Relaxed crystal structures

MgScAlSiN4 (Pc), relaxed in r2SCAN:
{"group": "Pn", "cell": {"a": 6.598, "b": 5.49, "c": 5.028, "beta": 90}, "sites": [["Sc", "2a", 0.123, 0.8418, 0], ["Mg", "2a", 0.3772, 0.3369, 0.0048], ["Si", "2a", 0.6255, 0.8212, 0.019], ["Al", "2a", 0.8732, 0.3266, 0.0156], ["N", "2a", 0.608, 0.8044, 0.3656], ["N", "2a", 0.9044, 0.3037, 0.3874], ["N", "2a", 0.1426, 0.8668, 0.4283], ["N", "2a", 0.3439, 0.341, 0.4245]]}

MgAl2ZrN4 (Pc), relaxed in r2SCAN:
{"group": "Pn", "cell": {"a": 6.664, "b": 5.688, "c": 5.098, "beta": 90}, "sites": [["Zr", "2a", 0.123, 0.8396, 0], ["Mg", "2a", 0.375, 0.3415, 0.0002], ["Al", "2a", 0.6261, 0.8219, 0.0106], ["Al", "2a", 0.8743, 0.3295, 0.0104], ["N", "2a", 0.6079, 0.8159, 0.3809], ["N", "2a", 0.8887, 0.3118, 0.38], ["N", "2a", 0.1421, 0.8506, 0.4131], ["N", "2a", 0.3601, 0.3487, 0.4167]]}

MgBeAlNbN4 (Pc), relaxed in r2SCAN:
{"group": "Pn", "cell": {"a": 6.431, "b": 5.515, "c": 4.954, "beta": 90.08}, "sites": [["Mg", "2a", 0.123, 0.845, 0], ["Nb", "2a", 0.3737, 0.3358, 0.008], ["Be", "2a", 0.6217, 0.8233, 0.0179], ["Al", "2a", 0.8708, 0.3249, 0.0109], ["N", "2a", 0.6177, 0.804, 0.3722], ["N", "2a", 0.8973, 0.3301, 0.3918], ["N", "2a", 0.1271, 0.8548, 0.4287], ["N", "2a", 0.35, 0.3441, 0.3993]]}

MgBeZrSiN4 (Pc), relaxed in r2SCAN:
{"group": "Pn", "cell": {"a": 6.413, "b": 5.556, "c": 4.9, "beta": 89.87}, "sites": [["Zr", "2a", 0.123, 0.8517, 0], ["Mg", "2a", 0.3786, 0.3532, 0.002], ["Be", "2a", 0.628, 0.803, 0.0257], ["Si", "2a", 0.8777, 0.329, 0.0194], ["N", "2a", 0.6003, 0.7962, 0.3755], ["N", "2a", 0.9008, 0.2968, 0.3724], ["N", "2a", 0.156, 0.8443, 0.431], ["N", "2a", 0.3572, 0.3639, 0.4359]]}

Mg2Al4ZrTiN8 (P1), relaxed in r2SCAN:
{"group": "P1", "cell": {"a": 6.576, "b": 5.626, "c": 5.059, "alpha": 90.02, "beta": 89.97, "gamma": 89.95}, "sites": [["Zr", "1a", 0.123, 0.838, 0], ["Ti", "1a", 0.6248, 0.162, 0.5028], ["Mg", "1a", 0.3831, 0.3374, 0.9962], ["Mg", "1a", 0.8677, 0.6599, 0.4993], ["Al", "1a", 0.6259, 0.8305, 0.0066], ["Al", "1a", 0.1274, 0.1758, 0.5099], ["Al", "1a", 0.8705, 0.3275, 0.0061], ["Al", "1a", 0.3789, 0.6721, 0.5103], ["N", "1a", 0.6064, 0.8409, 0.3809], ["N", "1a", 0.8764, 0.3033, 0.3814], ["N", "1a", 0.1402, 0.8451, 0.4154], ["N", "1a", 0.3745, 0.3419, 0.4185], ["N", "1a", 0.1104, 0.1865, 0.8823], ["N", "1a", 0.3907, 0.6862, 0.8812], ["N", "1a", 0.6445, 0.1491, 0.8822], ["N", "1a", 0.8574, 0.651, 0.9184]]}

Mg2Al4ZrSiN8 (Pm), relaxed in r2SCAN:
{"group": "Pm", "cell": {"a": 5.542, "b": 6.475, "c": 5.034, "beta": 89.77}, "sites": [["Al", "2c", 0.332, 0.2373, 0], ["Al", "2c", 0.6597, 0.2396, 0.4963], ["Mg", "1b", 0.8136, 0.5, 0.9876], ["Mg", "1a", 0.152, 0, 0.4905], ["Si", "1a", 0.8179, 0, -0.0005], ["Zr", "1b", 0.1685, 0.5, 0.4897], ["N", "2c", 0.6594, 0.2159, 0.8748], ["N", "1a", 0.1314, 0, 0.9081], ["N", "1a", 0.8058, 0, 0.3491], ["N", "2c", 0.3465, 0.2441, 0.3705], ["N", "1b", 0.8023, 0.5, 0.4125], ["N", "1b", 0.1943, 0.5, 0.9065]]}

Mg2Al4ZrSiN8 (P1), relaxed in r2SCAN:
{"group": "P1", "cell": {"a": 5.485, "b": 6.501, "c": 5.073, "alpha": 89.85, "beta": 90.1, "gamma": 90.07}, "sites": [["Al", "1a", 0.332, 0.246, 0], ["Al", "1a", 0.3505, 0.7487, -0.0003], ["Zr", "1a", 0.6797, 0.2458, 0.4887], ["Al", "1a", 0.6769, 0.7473, 0.4947], ["Mg", "1a", 0.859, 0.5109, 0.9888], ["Mg", "1a", 0.1787, -0.0162, 0.4882], ["Si", "1a", 0.8413, -0.01, -0.0014], ["Al", "1a", 0.192, 0.5069, 0.4999], ["N", "1a", 0.6798, 0.2192, 0.9101], ["N", "1a", 0.6784, 0.7827, 0.8679], ["N", "1a", 0.153, -0.0036, 0.9064], ["N", "1a", 0.8297, 0.9778, 0.3426], ["N", "1a", 0.3278, 0.2602, 0.3711], ["N", "1a", 0.3624, 0.7316, 0.368], ["N", "1a", 0.8593, 0.5142, 0.4082], ["N", "1a", 0.2206, 0.4992, 0.869]]}

Mg2Al4ZrSiN8 (P1), relaxed in r2SCAN:
{"group": "P1", "cell": {"a": 5.541, "b": 6.487, "c": 5.018, "alpha": 89.95, "beta": 90.05, "gamma": 89.71}, "sites": [["Zr", "1a", 0.33, 0.25, 0.992], ["Al", "1a", 0.3277, 0.7584, 0.0074], ["Al", "1a", 0.6739, 0.2603, 0.4948], ["Al", "1a", 0.6539, 0.7582, 0.4955], ["Mg", "1a", 0.8313, 0.5215, 0.9907], ["Mg", "1a", 0.1481, -0.0056, 0.4884], ["Si", "1a", 0.8153, 0.0001, 0.0033], ["Al", "1a", 0.1652, 0.5155, 0.499], ["N", "1a", 0.6921, 0.231, 0.875], ["N", "1a", 0.6483, 0.7939, 0.8764], ["N", "1a", 0.1215, 0.9862, 0.912], ["N", "1a", 0.7943, 0.0067, 0.3512], ["N", "1a", 0.3369, 0.2686, 0.4072], ["N", "1a", 0.3371, 0.7408, 0.3755], ["N", "1a", 0.8318, 0.5113, 0.4137], ["N", "1a", 0.1875, 0.5208, 0.8751]]}

Mg2Al4ZrSiN8 (P1), relaxed in r2SCANh:
{"group": "P1", "cell": {"a": 6.497, "b": 5.507, "c": 5, "alpha": 90.2, "beta": 89.93, "gamma": 89.85}, "sites": [["Al", "1a", 0.123, 0.836, 0.006], ["Si", "1a", 0.6248, 0.1816, 0.5105], ["Mg", "1a", 0.3883, 0.3584, 0.9942], ["Mg", "1a", 0.8593, 0.6845, 0.4991], ["Al", "1a", 0.6248, 0.8573, 0.0032], ["Zr", "1a", 0.1274, 0.1791, 0.4976], ["Al", "1a", 0.8646, 0.3482, 0.0019], ["Al", "1a", 0.3863, 0.695, 0.5139], ["N", "1a", 0.6047, 0.8877, 0.3835], ["N", "1a", 0.8439, 0.3215, 0.3808], ["N", "1a", 0.1391, 0.8263, 0.3863], ["N", "1a", 0.4088, 0.359, 0.4203], ["N", "1a", 0.1102, 0.1766, 0.9149], ["N", "1a", 0.3779, 0.7148, 0.885], ["N", "1a", 0.6439, 0.1738, 0.8571], ["N", "1a", 0.8702, 0.6791, 0.9204]]}

Mg2Al4ZrSiN8 (Pm), relaxed in r2SCAN:
{"group": "Pm", "cell": {"a": 5.412, "b": 6.334, "c": 20.285, "beta": 95.12}, "sites": [["N", "1a", 0.1739, 0, 0.005], ["N", "1b", 0.167, 0.5, 0], ["N", "2c", 0.6703, 0.2535, 0.0019], ["Al", "1a", 0.8423, 0, 0.0345], ["Al", "1b", 0.8498, 0.5, 0.0351], ["Al", "2c", 0.3469, 0.2542, 0.0348], ["N", "2c", 0.3787, 0.2775, 0.1277], ["N", "1b", 0.9028, 0.5, 0.1314], ["N", "1a", 0.8449, 0, 0.1251], ["Al", "2c", 0.7199, 0.2474, 0.1577], ["Mg", "1a", 0.213, 0, 0.1571], ["Si", "1b", 0.2329, 0.5, 0.1575], ["N", "2c", 0.7449, 0.2242, 0.2508], ["N", "1a", 0.2249, 0, 0.2612], ["N", "1b", 0.2753, 0.5, 0.2436], ["Al", "2c", 0.423, 0.2498, 0.2811], ["Mg", "1b", 0.9299, 0.5, 0.2812], ["Si", "1a", 0.9103, 0, 0.2814], ["N", "2c", 0.4569, 0.2797, 0.3738], ["N", "1b", 0.9847, 0.5, 0.3849], ["N", "1a", 0.9131, 0, 0.3673], ["Al", "2c", 0.7974, 0.2502, 0.4049], ["Mg", "1a", 0.2883, 0, 0.4001], ["Si", "1b", 0.3121, 0.5, 0.4059], ["N", "2c", 0.8245, 0.2189, 0.4975], ["N", "1a", 0.3012, 0, 0.5031], ["N", "1b", 0.3656, 0.5, 0.492], ["Al", "2c", 0.5026, 0.2439, 0.5273], ["Mg", "1b", 0.0068, 0.5, 0.5239], ["Si", "1a", 0.9968, 0, 0.5279], ["N", "2c", 0.53, 0.2512, 0.6203], ["N", "1b", 0.0337, 0.5, 0.6249], ["N", "1a", 0.0249, 0, 0.6163], ["Al", "1a", 0.3752, 0, 0.6488], ["Al", "1b", 0.3734, 0.5, 0.6505], ["Al", "2c", 0.8743, 0.2543, 0.6497], ["N", "1a", 0.4034, 0, 0.7414], ["N", "1b", 0.4108, 0.5, 0.743], ["N", "2c", 0.906, 0.2461, 0.7422], ["Zr", "1a", 0.0888, 0, 0.7965], ["Zr", "1b", 0.0866, 0.5, 0.7932], ["Zr", "2c", 0.5878, 0.2495, 0.7954], ["N", "1a", 0.7801, 0, 0.8642], ["N", "1b", 0.7806, 0.5, 0.8623], ["N", "2c", 0.2801, 0.2501, 0.8632], ["Mg", "1a", 0.4645, 0, 0.9204], ["Mg", "1b", 0.4654, 0.5, 0.9198], ["Mg", "2c", 0.9648, 0.2536, 0.92]]}
